Relaxed structures from a DFT study of CH2CHCH adsorbed on Si-terminated IrSi(011) (axes b < a < c)

They can include metastable forms and reference structures, such as a clean host or a free molecule. Learned potentials proposed many of the starting structures, and made any amorphous part.

A slab (C3H4Ir48Si48), relaxed in rev-vdW-DF2 with the first 48 atoms held:
103
Lattice="13.176 0 0 -5.5698 11.9409 0 0 0 25" pbc="T T F"
Si 6.923 2.416 6
Si -0.296 2.818 6
Si 2.237 5.401 6
Si 8.194 5.803 6
Si -2.449 8.386 6
Si 3.507 8.788 6
Si 6.04 11.371 6
Si -1.179 11.774 6
Ir 0.398 0.6 6.788
Ir 4.62 2.107 6.788
Ir 8.888 3.585 6.788
Ir -0.066 5.092 6.788
Ir 4.201 6.571 6.788
Ir 8.423 8.078 6.788
Ir -0.485 9.556 6.788
Ir 3.737 11.063 6.788
Ir 6.696 0.194 7.05
Ir 10.963 1.672 7.05
Ir 2.009 3.179 7.05
Ir 6.277 4.657 7.05
Ir -2.677 6.164 7.05
Ir 1.59 7.643 7.05
Ir 5.812 9.15 7.05
Ir -3.096 10.628 7.05
Si 2.703 0.961 7.837
Si 8.66 1.364 7.837
Si 11.193 3.947 7.837
Si 3.973 4.349 7.837
Si 6.506 6.932 7.837
Si -0.713 7.334 7.837
Si 1.82 9.917 7.837
Si 7.777 10.319 7.837
Si 12.434 0.724 8.916
Si 5.215 1.126 8.916
Si 7.747 3.709 8.916
Si 0.528 4.111 8.916
Si 3.061 6.694 8.916
Si 9.018 7.096 8.916
Si -1.625 9.68 8.916
Si 4.331 10.082 8.916
Ir 10.131 0.415 9.704
Ir 1.222 1.894 9.704
Ir 5.444 3.401 9.704
Ir 9.712 4.879 9.704
Ir 0.758 6.386 9.704
Ir 5.025 7.864 9.704
Ir -3.929 9.371 9.704
Ir 0.339 10.849 9.704
Ir 7.519 1.499 9.907
Ir -1.375 2.973 9.909
Ir 7.126 5.964 9.877
Ir -1.855 7.47 9.907
Ir 2.426 8.941 9.902
Ir 6.638 10.451 9.909
Ir -2.262 11.935 9.913
Ir 2.853 4.519 9.966
Si 9.504 2.645 10.717
Si -1.187 5.252 10.729
Si 4.848 5.659 10.701
Si 7.309 8.234 10.746
Si 0.119 8.627 10.724
Si 2.63 11.219 10.725
Si -4.557 11.6 10.739
Si 3.504 2.271 10.754
Si 0.095 2.097 11.89
Si 6.083 2.458 11.905
Si 8.58 5.084 11.863
Si 1.374 5.408 11.871
Si 3.908 8.02 11.878
Si -3.262 8.438 11.887
Si -0.805 11.064 11.881
Si 5.241 11.389 11.88
Ir 6.258 4.811 12.45
Ir 1.559 7.771 12.521
Ir 6.835 0.239 12.558
Ir 10.95 1.802 12.552
Ir 2.132 3.197 12.588
Ir -2.553 6.218 12.572
Ir 5.939 9.164 12.572
Ir -3.11 10.773 12.584
Ir 3.572 5.735 12.719
Ir 4.181 1.306 12.785
Ir 8.34 2.834 12.759
Ir -0.531 4.285 12.788
Ir 7.983 7.254 12.793
Ir -1.027 8.819 12.786
Ir 3.295 10.233 12.768
Ir 7.462 11.79 12.786
Si 9.08 0.587 13.389
Si 1.832 1.019 13.436
Si 10.308 3.994 13.404
Si -0.31 6.578 13.411
Si 8.178 9.545 13.406
Si 0.962 9.969 13.385
Si 5.698 6.909 13.549
Si 4.433 3.58 13.591
C 4.248 6.619 14.7
H 3.627 7.503 14.892
C 3.748 5.401 15.202
C 4.502 4.129 15.422
H 2.718 5.419 15.581
H 5.536 4.273 15.76
H 3.963 3.444 16.088

A slab (C3H4Ir48Si48), relaxed in rev-vdW-DF2 with the first 48 atoms held:
103
Lattice="13.176 0 0 -5.5698 11.9409 0 0 0 25" pbc="T T F"
Si 6.923 2.416 6
Si -0.296 2.818 6
Si 2.237 5.401 6
Si 8.194 5.803 6
Si -2.449 8.386 6
Si 3.507 8.788 6
Si 6.04 11.371 6
Si -1.179 11.774 6
Ir 0.398 0.6 6.788
Ir 4.62 2.107 6.788
Ir 8.888 3.585 6.788
Ir -0.066 5.092 6.788
Ir 4.201 6.571 6.788
Ir 8.423 8.078 6.788
Ir -0.485 9.556 6.788
Ir 3.737 11.063 6.788
Ir 6.696 0.194 7.05
Ir 10.963 1.672 7.05
Ir 2.009 3.179 7.05
Ir 6.277 4.657 7.05
Ir -2.677 6.164 7.05
Ir 1.59 7.643 7.05
Ir 5.812 9.15 7.05
Ir -3.096 10.628 7.05
Si 2.703 0.961 7.837
Si 8.66 1.364 7.837
Si 11.193 3.947 7.837
Si 3.973 4.349 7.837
Si 6.506 6.932 7.837
Si -0.713 7.334 7.837
Si 1.82 9.917 7.837
Si 7.777 10.319 7.837
Si 12.434 0.724 8.916
Si 5.215 1.126 8.916
Si 7.747 3.709 8.916
Si 0.528 4.111 8.916
Si 3.061 6.694 8.916
Si 9.018 7.096 8.916
Si -1.625 9.68 8.916
Si 4.331 10.082 8.916
Ir 10.131 0.415 9.704
Ir 1.222 1.894 9.704
Ir 5.444 3.401 9.704
Ir 9.712 4.879 9.704
Ir 0.758 6.386 9.704
Ir 5.025 7.864 9.704
Ir -3.929 9.371 9.704
Ir 0.339 10.849 9.704
Ir 7.528 1.503 9.913
Ir 2.832 4.486 9.902
Ir 7.112 5.955 9.907
Ir -1.852 7.487 9.877
Ir 2.421 8.941 9.909
Ir 6.637 10.459 9.909
Ir -2.26 11.925 9.907
Ir -1.355 3.003 9.966
Si 3.523 2.261 10.725
Si -1.166 5.293 10.702
Si 4.811 5.633 10.725
Si 7.311 8.239 10.717
Si 0.128 8.612 10.746
Si 2.625 11.222 10.739
Si -4.553 11.592 10.73
Si 9.509 2.643 10.754
Si 0.076 2.04 11.871
Si 6.123 2.455 11.881
Si 8.588 5.061 11.905
Si 1.372 5.44 11.878
Si 3.861 8.072 11.88
Si -3.264 8.433 11.863
Si -0.789 11.059 11.887
Si 5.222 11.422 11.89
Ir -2.529 6.213 12.45
Ir 2.14 3.206 12.521
Ir 6.834 0.244 12.584
Ir 10.928 1.791 12.588
Ir 6.259 4.804 12.559
Ir 1.55 7.764 12.573
Ir 5.936 9.193 12.553
Ir -3.1 10.764 12.572
Ir -0.557 4.17 12.72
Ir 4.182 1.306 12.787
Ir 8.348 2.849 12.785
Ir 3.636 5.821 12.768
Ir 7.974 7.264 12.76
Ir -1.045 8.809 12.794
Ir 3.286 10.255 12.787
Ir 7.47 11.779 12.789
Si 9.081 0.6 13.436
Si 1.848 1.008 13.411
Si 4.383 3.594 13.386
Si 5.625 6.985 13.389
Si 8.194 9.538 13.404
Si 0.949 9.955 13.406
Si -0.392 6.592 13.55
Si 10.302 4.039 13.59
C -0.044 5.156 14.701
H 1.019 4.967 14.895
C -0.938 4.189 15.204
C 10.765 4.336 15.422
H -0.488 3.264 15.583
H 10.457 5.334 15.759
H 10.372 3.558 16.089

A slab (C3H4Ir48Si48), relaxed in rev-vdW-DF2 with the first 48 atoms held:
103
Lattice="13.176 0 0 -5.5698 11.9409 0 0 0 25" pbc="T T F"
Si 6.923 2.416 6
Si -0.296 2.818 6
Si 2.237 5.401 6
Si 8.194 5.803 6
Si -2.449 8.386 6
Si 3.507 8.788 6
Si 6.04 11.371 6
Si -1.179 11.774 6
Ir 0.398 0.6 6.788
Ir 4.62 2.107 6.788
Ir 8.888 3.585 6.788
Ir -0.066 5.092 6.788
Ir 4.201 6.571 6.788
Ir 8.423 8.078 6.788
Ir -0.485 9.556 6.788
Ir 3.737 11.063 6.788
Ir 6.696 0.194 7.05
Ir 10.963 1.672 7.05
Ir 2.009 3.179 7.05
Ir 6.277 4.657 7.05
Ir -2.677 6.164 7.05
Ir 1.59 7.643 7.05
Ir 5.812 9.15 7.05
Ir -3.096 10.628 7.05
Si 2.703 0.961 7.837
Si 8.66 1.364 7.837
Si 11.193 3.947 7.837
Si 3.973 4.349 7.837
Si 6.506 6.932 7.837
Si -0.713 7.334 7.837
Si 1.82 9.917 7.837
Si 7.777 10.319 7.837
Si 12.434 0.724 8.916
Si 5.215 1.126 8.916
Si 7.747 3.709 8.916
Si 0.528 4.111 8.916
Si 3.061 6.694 8.916
Si 9.018 7.096 8.916
Si -1.625 9.68 8.916
Si 4.331 10.082 8.916
Ir 10.131 0.415 9.704
Ir 1.222 1.894 9.704
Ir 5.444 3.401 9.704
Ir 9.712 4.879 9.704
Ir 0.758 6.386 9.704
Ir 5.025 7.864 9.704
Ir -3.929 9.371 9.704
Ir 0.339 10.849 9.704
Ir 7.519 1.515 9.866
Ir -1.381 2.975 9.913
Ir 2.838 4.494 9.91
Ir 7.116 5.96 9.914
Ir -1.844 7.477 9.917
Ir 2.418 8.922 9.898
Ir 6.64 10.467 9.903
Ir -2.257 11.93 9.909
Si 3.509 2.275 10.726
Si 4.827 5.625 10.748
Si 7.326 8.243 10.731
Si 2.63 11.232 10.654
Si -4.558 11.61 10.739
Si 9.51 2.633 10.762
Si -1.179 5.258 10.757
Si 0.128 8.625 10.773
Si 0.082 2.155 11.889
Si 6.136 2.526 11.861
Si 8.612 5.124 11.897
Si 1.45 5.498 11.894
Si 3.905 8.072 11.864
Si -3.202 8.47 11.895
Si -0.741 11.071 11.934
Si 5.204 11.494 11.937
Ir 6.867 0.303 12.406
Ir 5.956 9.245 12.534
Ir 10.957 1.845 12.618
Ir 2.161 3.273 12.573
Ir 6.306 4.842 12.612
Ir -2.519 6.259 12.618
Ir 1.597 7.835 12.592
Ir 3.285 10.254 12.636
Ir -3.076 10.817 12.58
Ir 4.206 1.344 12.777
Ir 8.356 2.854 12.799
Ir -0.487 4.342 12.816
Ir 3.695 5.865 12.812
Ir 8.006 7.327 12.799
Ir -0.969 8.888 12.834
Ir 7.477 11.842 12.798
Si 1.861 1.062 13.394
Si 4.417 3.621 13.409
Si 10.34 4.019 13.432
Si -0.264 6.632 13.438
Si 5.676 7.04 13.404
Si 8.212 9.609 13.384
Si 8.975 0.572 13.628
Si 1.064 10.091 13.631
C 8.806 0.192 15.452
C 1.155 10.525 15.491
H 0.214 11.068 15.718
C 2.316 11.329 16.035
H 9.523 0.672 16.13
H 1.083 9.582 16.063
H 2.389 11.242 17.129

A slab (C3H4Ir48Si48), relaxed in rev-vdW-DF2 with the first 48 atoms held:
103
Lattice="13.176 0 0 -5.5698 11.9409 0 0 0 25" pbc="T T F"
Si 6.923 2.416 6
Si -0.296 2.818 6
Si 2.237 5.401 6
Si 8.194 5.803 6
Si -2.449 8.386 6
Si 3.507 8.788 6
Si 6.04 11.371 6
Si -1.179 11.774 6
Ir 0.398 0.6 6.788
Ir 4.62 2.107 6.788
Ir 8.888 3.585 6.788
Ir -0.066 5.092 6.788
Ir 4.201 6.571 6.788
Ir 8.423 8.078 6.788
Ir -0.485 9.556 6.788
Ir 3.737 11.063 6.788
Ir 6.696 0.194 7.05
Ir 10.963 1.672 7.05
Ir 2.009 3.179 7.05
Ir 6.277 4.657 7.05
Ir -2.677 6.164 7.05
Ir 1.59 7.643 7.05
Ir 5.812 9.15 7.05
Ir -3.096 10.628 7.05
Si 2.703 0.961 7.837
Si 8.66 1.364 7.837
Si 11.193 3.947 7.837
Si 3.973 4.349 7.837
Si 6.506 6.932 7.837
Si -0.713 7.334 7.837
Si 1.82 9.917 7.837
Si 7.777 10.319 7.837
Si 12.434 0.724 8.916
Si 5.215 1.126 8.916
Si 7.747 3.709 8.916
Si 0.528 4.111 8.916
Si 3.061 6.694 8.916
Si 9.018 7.096 8.916
Si -1.625 9.68 8.916
Si 4.331 10.082 8.916
Ir 10.131 0.415 9.704
Ir 1.222 1.894 9.704
Ir 5.444 3.401 9.704
Ir 9.712 4.879 9.704
Ir 0.758 6.386 9.704
Ir 5.025 7.864 9.704
Ir -3.929 9.371 9.704
Ir 0.339 10.849 9.704
Ir 7.525 1.507 9.914
Ir -1.375 2.975 9.91
Ir 2.841 4.49 9.914
Ir 7.11 5.956 9.907
Ir -1.849 7.478 9.907
Ir 2.435 8.949 9.91
Ir -2.252 11.934 9.902
Ir 6.639 10.459 9.98
Si 9.51 2.649 10.748
Si -1.167 5.255 10.738
Si 7.296 8.253 10.743
Si 0.134 8.624 10.733
Si 2.624 11.235 10.738
Si -4.514 11.597 10.727
Si 3.513 2.276 10.754
Si 4.833 5.63 10.753
Si 0.127 2.152 11.889
Si 6.144 2.506 11.894
Si 8.596 5.115 11.877
Si 1.473 5.482 11.885
Si 3.97 8.106 11.886
Si -3.256 8.494 11.898
Si -0.761 11.11 11.88
Si 5.25 11.47 11.865
Ir 6.851 0.293 12.603
Ir 10.998 1.853 12.594
Ir 2.17 3.278 12.612
Ir 6.303 4.825 12.62
Ir -2.528 6.266 12.555
Ir 1.627 7.827 12.564
Ir -3.057 10.812 12.579
Ir 7.982 7.307 12.725
Ir 5.948 9.317 12.725
Ir 7.506 11.816 12.736
Ir 4.201 1.35 12.81
Ir 8.392 2.882 12.814
Ir -0.481 4.343 12.809
Ir 3.715 5.882 12.788
Ir -0.996 8.851 12.795
Ir 3.31 10.314 12.792
Si 9.107 0.649 13.415
Si 1.854 1.04 13.417
Si 4.421 3.63 13.422
Si 10.365 4.054 13.406
Si -0.262 6.626 13.392
Si 0.976 10.011 13.407
Si 5.729 6.962 13.61
Si 8.291 9.578 13.592
C 5.374 8.418 14.719
H 4.306 8.598 14.906
C 6.249 9.472 15.072
C 7.721 9.374 15.398
H 5.768 10.402 15.396
H 8.006 8.405 15.83
H 8.042 10.194 16.053

A slab (C3H4Ir48Si48), relaxed in rev-vdW-DF2 with the first 48 atoms held:
103
Lattice="13.176 0 0 -5.5698 11.9409 0 0 0 25" pbc="T T F"
Si 6.923 2.416 6
Si -0.296 2.818 6
Si 2.237 5.401 6
Si 8.194 5.803 6
Si -2.449 8.386 6
Si 3.507 8.788 6
Si 6.04 11.371 6
Si -1.179 11.774 6
Ir 0.398 0.6 6.788
Ir 4.62 2.107 6.788
Ir 8.888 3.585 6.788
Ir -0.066 5.092 6.788
Ir 4.201 6.571 6.788
Ir 8.423 8.078 6.788
Ir -0.485 9.556 6.788
Ir 3.737 11.063 6.788
Ir 6.696 0.194 7.05
Ir 10.963 1.672 7.05
Ir 2.009 3.179 7.05
Ir 6.277 4.657 7.05
Ir -2.677 6.164 7.05
Ir 1.59 7.643 7.05
Ir 5.812 9.15 7.05
Ir -3.096 10.628 7.05
Si 2.703 0.961 7.837
Si 8.66 1.364 7.837
Si 11.193 3.947 7.837
Si 3.973 4.349 7.837
Si 6.506 6.932 7.837
Si -0.713 7.334 7.837
Si 1.82 9.917 7.837
Si 7.777 10.319 7.837
Si 12.434 0.724 8.916
Si 5.215 1.126 8.916
Si 7.747 3.709 8.916
Si 0.528 4.111 8.916
Si 3.061 6.694 8.916
Si 9.018 7.096 8.916
Si -1.625 9.68 8.916
Si 4.331 10.082 8.916
Ir 10.131 0.415 9.704
Ir 1.222 1.894 9.704
Ir 5.444 3.401 9.704
Ir 9.712 4.879 9.704
Ir 0.758 6.386 9.704
Ir 5.025 7.864 9.704
Ir -3.929 9.371 9.704
Ir 0.339 10.849 9.704
Ir 7.521 1.503 9.91
Ir -1.373 2.977 9.901
Ir 7.116 5.959 9.909
Ir -1.847 7.466 9.915
Ir 2.427 8.948 9.913
Ir 6.634 10.45 9.905
Ir -2.26 11.925 9.896
Ir 2.84 4.484 9.958
Si 3.517 2.259 10.727
Si 9.503 2.658 10.728
Si 4.841 5.636 10.726
Si 0.132 8.623 10.742
Si 2.623 11.228 10.743
Si -4.55 11.612 10.71
Si -1.169 5.242 10.766
Si 7.318 8.239 10.752
Si 0.155 2.117 11.897
Si 6.137 2.5 11.879
Si 8.609 5.138 11.884
Si 1.446 5.501 11.861
Si 3.913 8.122 11.885
Si -3.231 8.461 11.886
Si -0.78 11.109 11.875
Si 5.237 11.438 11.872
Ir 10.986 1.849 12.54
Ir -3.095 10.815 12.536
Ir 6.837 0.298 12.586
Ir 6.306 4.832 12.591
Ir -2.518 6.256 12.611
Ir 1.609 7.827 12.598
Ir 5.965 9.235 12.597
Ir 2.089 3.31 12.714
Ir 7.468 11.816 12.716
Ir 4.154 1.347 12.784
Ir 8.381 2.881 12.796
Ir 3.697 5.859 12.76
Ir 8.011 7.324 12.817
Ir -0.998 8.866 12.8
Ir 3.308 10.311 12.812
Ir -0.489 4.342 12.857
Si 9.103 0.654 13.408
Si 4.436 3.612 13.397
Si 10.355 4.032 13.412
Si -0.279 6.641 13.417
Si 5.663 7.021 13.404
Si 8.223 9.618 13.418
Si 0.974 10.026 13.411
Si 1.84 1.002 13.624
C 1.559 3.712 14.683
H 1.544 4.769 14.97
C 1.527 1.327 15.468
C 1.364 2.797 15.659
H 0.657 0.752 15.834
H 2.399 0.953 16.043
H 1.126 3.159 16.669
